Relaxed crystal structures

Sr4GeP4 (P-43n), relaxed in r2SCAN+rVV10:
{"group": "P-43n", "cell": {"a": 12.484}, "sites": [["Sr", "8e", 0.145, 0.145, 0.145], ["Sr", "24i", 0.096, 0.3553, 0.8674], ["Ge", "2a", 0, 0, 0], ["Ge", "6c", 0.25, 0.5, 0], ["P", "8e", 0.3915, 0.3915, 0.3915], ["P", "24i", 0.1067, 0.3524, 0.6173]]}

Ga4GeS4 (Pa-3), relaxed in r2SCAN+rVV10:
{"group": "Pa-3", "cell": {"a": 11.441}, "sites": [["Ga", "8c", 0.2224, 0.2224, 0.2224], ["Ga", "24d", 0.0374, 0.5657, 0.7236], ["Ge", "8c", 0.0996, 0.0996, 0.0996], ["S", "8c", 0.4195, 0.4195, 0.4195], ["S", "24d", 0.0813, 0.7455, 0.1641]]}

Sc4GeTe4 (P41), relaxed in r2SCAN+rVV10:
{"group": "P4_1", "cell": {"a": 9.09, "c": 11.555}, "sites": [["Ge", "4a", 0.8019, 0.9013, 0], ["Sc", "4a", 0.0916, 0.807, 0.0114], ["Sc", "4a", 0.8941, 0.187, 0.9894], ["Sc", "4a", 0.5172, 0.9965, 0.0011], ["Sc", "4a", 0.7013, 0.6137, 0.0008], ["Te", "4a", 0.2059, 0.1038, 0.0007], ["Te", "4a", 0.0038, 0.4959, 0.0013], ["Te", "4a", 0.6001, 0.3034, 0.0014], ["Te", "4a", 0.3959, 0.7023, -0.0002]]}

Sr4GeI4 (C2/m), relaxed in r2SCAN+rVV10:
{"group": "C2/m", "cell": {"a": 15.651, "b": 4.681, "c": 11.345, "beta": 119.62}, "sites": [["Sr", "4i", 0.1813, 0, 0.277], ["Sr", "4i", 0.417, 0, 0.0911], ["Ge", "2a", 0, 0, 0], ["I", "4i", 0.1928, 0, 0.7943], ["I", "4i", 0.3918, 0, 0.5812]]}

In4GeS4 (Pa-3), relaxed in r2SCAN+rVV10:
{"group": "Pa-3", "cell": {"a": 12.193}, "sites": [["In", "8c", 0.2241, 0.2241, 0.2241], ["In", "24d", 0.0339, 0.5603, 0.7262], ["Ge", "8c", 0.1004, 0.1004, 0.1004], ["S", "8c", 0.4249, 0.4249, 0.4249], ["S", "24d", 0.0738, 0.7434, 0.1722]]}
